Relaxed structures from a DFT study of CH3CHCH2 adsorbed on Al/Ni-terminated NiAl(110)

They can include metastable forms and reference structures, such as a clean host or a free molecule. Learned potentials proposed many of the starting structures, and made any amorphous part.

A slab (Al32C3H6Ni32), relaxed in rev-vdW-DF2 with the first 32 atoms held:
73
Lattice="9.9787 0 0 -3.3262 9.408 0 0 0 25" pbc="T T F"
Ni 0 0 6
Al 2.495 0 6
Ni 4.989 0 6
Al 7.484 0 6
Al -0.832 2.352 6
Ni 1.663 2.352 6
Al 4.158 2.352 6
Ni 6.652 2.352 6
Ni -1.663 4.704 6
Al 0.832 4.704 6
Ni 3.326 4.704 6
Al 5.821 4.704 6
Al -2.495 7.056 6
Ni 0 7.056 6
Al 2.495 7.056 6
Ni 4.989 7.056 6
Al 0.832 1.176 8.037
Ni 3.326 1.176 8.037
Al 5.821 1.176 8.037
Ni 8.316 1.176 8.037
Ni 0 3.528 8.037
Al 2.495 3.528 8.037
Ni 4.989 3.528 8.037
Al 7.484 3.528 8.037
Al -0.832 5.88 8.037
Ni 1.663 5.88 8.037
Al 4.158 5.88 8.037
Ni 6.653 5.88 8.037
Ni -1.663 8.232 8.037
Al 0.832 8.232 8.037
Ni 3.326 8.232 8.037
Al 5.821 8.232 8.037
Ni 4.989 0.008 10.015
Al 7.487 -0.001 10.048
Ni 1.672 2.342 10.026
Ni 6.664 2.347 10.029
Al 4.165 2.356 10.049
Ni 3.324 4.703 10.028
Al 5.813 4.688 10.043
Ni 8.306 4.707 10.03
Ni 5.002 7.044 10.018
Al 2.503 7.054 10.048
Ni -3.317 9.405 10.036
Al -0.826 2.351 10.053
Al 0.833 4.698 10.052
Al -2.469 7.083 10.122
Ni -0.006 7.062 10.065
Al -0.848 9.377 10.128
Ni 3.372 1.213 11.97
Ni 8.337 1.169 11.975
Ni 0.01 3.517 11.987
Ni 4.992 3.517 11.99
Ni 6.608 5.82 11.95
Ni 1.673 5.875 11.971
Ni 3.341 8.227 11.977
Al 0.848 1.178 12.123
Al -0.814 5.845 12.114
Al 0.898 8.243 12.099
Al 5.795 8.223 12.079
Al 5.849 1.176 12.162
Al 2.499 3.531 12.167
Al 7.493 3.51 12.168
Al 4.151 5.87 12.168
Ni -1.593 8.209 12.375
C -1.655 7.27 14.286
H 7.417 6.669 14.388
C -1.717 8.669 14.448
H -0.735 6.76 14.597
H -2.713 9.098 14.61
H 2.81 1.061 14.759
H 0.38 8.944 14.938
C 2.732 0.02 15.107
H 2.554 0.042 16.198

A slab (Al32C3H6Ni32), relaxed in rev-vdW-DF2 with the first 32 atoms held:
73
Lattice="9.9787 0 0 -3.3262 9.408 0 0 0 25" pbc="T T F"
Ni 0 0 6
Al 2.495 0 6
Ni 4.989 0 6
Al 7.484 0 6
Al -0.832 2.352 6
Ni 1.663 2.352 6
Al 4.158 2.352 6
Ni 6.652 2.352 6
Ni -1.663 4.704 6
Al 0.832 4.704 6
Ni 3.326 4.704 6
Al 5.821 4.704 6
Al -2.495 7.056 6
Ni 0 7.056 6
Al 2.495 7.056 6
Ni 4.989 7.056 6
Al 0.832 1.176 8.037
Ni 3.326 1.176 8.037
Al 5.821 1.176 8.037
Ni 8.316 1.176 8.037
Ni 0 3.528 8.037
Al 2.495 3.528 8.037
Ni 4.989 3.528 8.037
Al 7.484 3.528 8.037
Al -0.832 5.88 8.037
Ni 1.663 5.88 8.037
Al 4.158 5.88 8.037
Ni 6.653 5.88 8.037
Ni -1.663 8.232 8.037
Al 0.832 8.232 8.037
Ni 3.326 8.232 8.037
Al 5.821 8.232 8.037
Ni 9.976 -0.001 10.027
Ni 1.662 2.353 10.024
Ni 6.653 2.353 10.026
Ni -1.663 4.705 10.027
Ni 3.326 4.704 10.027
Ni 0.004 7.063 10.038
Ni 4.99 7.057 10.027
Ni 1.656 9.401 10.042
Al 2.493 0 10.06
Al 7.483 0.001 10.057
Al -0.831 2.352 10.059
Al 4.16 2.354 10.053
Al 0.831 4.704 10.056
Al 5.821 4.705 10.06
Al -2.495 7.055 10.056
Al 2.495 7.056 10.058
Ni 3.331 1.179 11.971
Ni 8.318 1.175 11.983
Ni 0.002 3.528 11.981
Ni 4.989 3.526 11.983
Ni 1.667 5.88 11.975
Ni 6.654 5.882 11.983
Ni -1.664 8.228 11.977
Ni 3.324 8.23 11.978
Al 5.828 1.18 12.146
Al -0.832 5.876 12.148
Al 0.834 1.175 12.153
Al 2.495 3.526 12.153
Al 7.485 3.528 12.157
Al 4.16 5.88 12.155
Al 0.83 8.23 12.241
Al 5.82 8.232 12.159
H 1.856 5.889 14.81
H 3.727 0.377 14.873
H -0.712 8.319 15.131
C 0.306 8.714 15.061
H 2.379 8.378 15.19
C 1.38 7.931 15.266
C 1.33 6.477 15.586
H 0.297 6.105 15.655
H 1.845 6.272 16.539

A slab (Al32C3H6Ni32), relaxed in rev-vdW-DF2 with the first 32 atoms held:
73
Lattice="9.9787 0 0 -3.3262 9.408 0 0 0 25" pbc="T T F"
Ni 0 0 6
Al 2.495 0 6
Ni 4.989 0 6
Al 7.484 0 6
Al -0.832 2.352 6
Ni 1.663 2.352 6
Al 4.158 2.352 6
Ni 6.652 2.352 6
Ni -1.663 4.704 6
Al 0.832 4.704 6
Ni 3.326 4.704 6
Al 5.821 4.704 6
Al -2.495 7.056 6
Ni 0 7.056 6
Al 2.495 7.056 6
Ni 4.989 7.056 6
Al 0.832 1.176 8.037
Ni 3.326 1.176 8.037
Al 5.821 1.176 8.037
Ni 8.316 1.176 8.037
Ni 0 3.528 8.037
Al 2.495 3.528 8.037
Ni 4.989 3.528 8.037
Al 7.484 3.528 8.037
Al -0.832 5.88 8.037
Ni 1.663 5.88 8.037
Al 4.158 5.88 8.037
Ni 6.653 5.88 8.037
Ni -1.663 8.232 8.037
Al 0.832 8.232 8.037
Ni 3.326 8.232 8.037
Al 5.821 8.232 8.037
Ni 4.984 0 10.028
Ni 6.659 2.339 10.015
Al 4.161 2.353 10.046
Ni 3.329 4.721 10.011
Al 5.826 4.703 10.048
Ni 0.013 7.05 10.025
Al 2.504 7.066 10.047
Ni 4.997 7.053 10.027
Al 4.15 9.395 10.044
Ni 6.64 9.406 10.027
Al -0.812 2.371 10.122
Ni 1.648 2.362 10.071
Ni -1.647 4.692 10.057
Al 0.818 4.679 10.122
Al -2.488 7.053 10.052
Al -0.835 9.405 10.051
Ni 8.267 1.114 11.962
Ni 3.327 1.174 11.964
Ni 5.001 3.526 11.975
Ni 1.718 5.929 11.966
Ni 6.667 5.873 11.969
Ni -1.659 8.226 11.986
Ni 3.33 8.229 11.991
Al 0.828 1.148 12.119
Al 7.456 3.502 12.091
Al 2.554 3.551 12.079
Al -0.816 5.893 12.116
Al 5.807 1.168 12.169
Al 4.183 5.882 12.172
Al 0.832 8.238 12.171
Al 5.827 8.216 12.173
Ni 0.015 3.514 12.347
C 0.431 2.801 14.293
C -0.16 4.077 14.41
H 1.504 2.686 14.476
H 0.526 4.92 14.543
H -0.169 1.935 14.594
H 7.956 5.17 14.784
H 7.803 3.394 14.858
C 8.474 4.243 15.073
H -1.357 4.271 16.168

A slab (Al32C3H6Ni32), relaxed in rev-vdW-DF2 with the first 32 atoms held:
73
Lattice="9.9787 0 0 -3.3262 9.408 0 0 0 25" pbc="T T F"
Ni 0 0 6
Al 2.495 0 6
Ni 4.989 0 6
Al 7.484 0 6
Al -0.832 2.352 6
Ni 1.663 2.352 6
Al 4.158 2.352 6
Ni 6.652 2.352 6
Ni -1.663 4.704 6
Al 0.832 4.704 6
Ni 3.326 4.704 6
Al 5.821 4.704 6
Al -2.495 7.056 6
Ni 0 7.056 6
Al 2.495 7.056 6
Ni 4.989 7.056 6
Al 0.832 1.176 8.037
Ni 3.326 1.176 8.037
Al 5.821 1.176 8.037
Ni 8.316 1.176 8.037
Ni 0 3.528 8.037
Al 2.495 3.528 8.037
Ni 4.989 3.528 8.037
Al 7.484 3.528 8.037
Al -0.832 5.88 8.037
Ni 1.663 5.88 8.037
Al 4.158 5.88 8.037
Ni 6.653 5.88 8.037
Ni -1.663 8.232 8.037
Al 0.832 8.232 8.037
Ni 3.326 8.232 8.037
Al 5.821 8.232 8.037
Ni 0.001 -0.001 10.027
Ni 4.99 0.002 10.027
Ni 1.664 2.351 10.026
Ni 6.653 2.35 10.027
Ni -1.662 4.703 10.027
Ni 3.332 4.712 10.042
Ni 4.985 7.049 10.038
Ni 0 7.056 10.024
Al 2.496 0 10.059
Al 7.486 0 10.056
Al -0.831 2.351 10.06
Al 4.157 2.352 10.057
Al 0.832 4.702 10.054
Al 5.822 4.703 10.058
Al -2.493 7.057 10.055
Al 2.495 7.058 10.06
Ni 3.33 1.174 11.983
Ni 8.316 1.173 11.983
Ni 0.004 3.529 11.983
Ni 4.992 3.53 11.978
Ni 1.665 5.874 11.973
Ni 6.657 5.877 11.973
Ni -1.661 8.23 11.981
Ni 3.331 8.233 11.978
Al 2.495 3.52 12.147
Al 5.826 8.234 12.147
Al 0.833 1.174 12.157
Al 5.822 1.176 12.159
Al 7.486 3.525 12.155
Al -0.827 5.88 12.152
Al 4.163 5.882 12.242
Al 0.834 8.229 12.154
H 6.776 5.796 14.8
H 2.619 5.695 14.899
C 3.579 6.185 15.076
H 3.566 7.276 15.142
H 4.666 4.388 15.203
C 4.708 5.482 15.274
C 6.041 6.072 15.579
H 6.002 7.17 15.64
H 6.431 5.678 16.532

A slab (Al32C3H6Ni32), relaxed in rev-vdW-DF2 with the first 32 atoms held:
73
Lattice="9.9787 0 0 -3.3262 9.408 0 0 0 25" pbc="T T F"
Ni 0 0 6
Al 2.495 0 6
Ni 4.989 0 6
Al 7.484 0 6
Al -0.832 2.352 6
Ni 1.663 2.352 6
Al 4.158 2.352 6
Ni 6.652 2.352 6
Ni -1.663 4.704 6
Al 0.832 4.704 6
Ni 3.326 4.704 6
Al 5.821 4.704 6
Al -2.495 7.056 6
Ni 0 7.056 6
Al 2.495 7.056 6
Ni 4.989 7.056 6
Al 0.832 1.176 8.037
Ni 3.326 1.176 8.037
Al 5.821 1.176 8.037
Ni 8.316 1.176 8.037
Ni 0 3.528 8.037
Al 2.495 3.528 8.037
Ni 4.989 3.528 8.037
Al 7.484 3.528 8.037
Al -0.832 5.88 8.037
Ni 1.663 5.88 8.037
Al 4.158 5.88 8.037
Ni 6.653 5.88 8.037
Ni -1.663 8.232 8.037
Al 0.832 8.232 8.037
Ni 3.326 8.232 8.037
Al 5.821 8.232 8.037
Ni 4.976 0.006 10.025
Ni 9.971 0.003 10.028
Ni 1.659 2.335 10.011
Al 9.142 2.353 10.048
Al 0.828 4.704 10.046
Ni 8.309 4.717 10.015
Al -2.487 7.069 10.044
Ni 0.005 7.056 10.028
Ni 5.002 7.059 10.027
Al -0.841 9.398 10.046
Al 7.477 0.003 10.052
Al 4.171 2.376 10.122
Ni 6.636 2.364 10.057
Ni 3.341 4.694 10.07
Al 5.801 4.686 10.122
Al 2.498 7.059 10.051
Ni 3.271 1.126 11.965
Ni 8.302 1.182 11.969
Ni -0.012 3.531 11.974
Ni 1.663 5.882 11.963
Ni 6.701 5.942 11.962
Ni -1.667 8.236 11.99
Ni 3.323 8.238 11.986
Al 5.805 1.163 12.116
Al 2.435 3.504 12.078
Al 7.511 3.554 12.092
Al 4.162 5.908 12.119
Al 0.806 1.174 12.173
Al -0.817 5.888 12.169
Al 0.831 8.225 12.171
Al 5.815 8.248 12.174
Ni 4.974 3.541 12.347
C 4.537 4.241 14.292
C 5.154 2.977 14.409
H 4.483 2.121 14.542
H 3.461 4.334 14.473
H 5.118 5.118 14.597
H 7.039 1.925 14.782
H 7.152 3.703 14.863
C 6.5 2.839 15.074
H 6.352 2.802 16.168
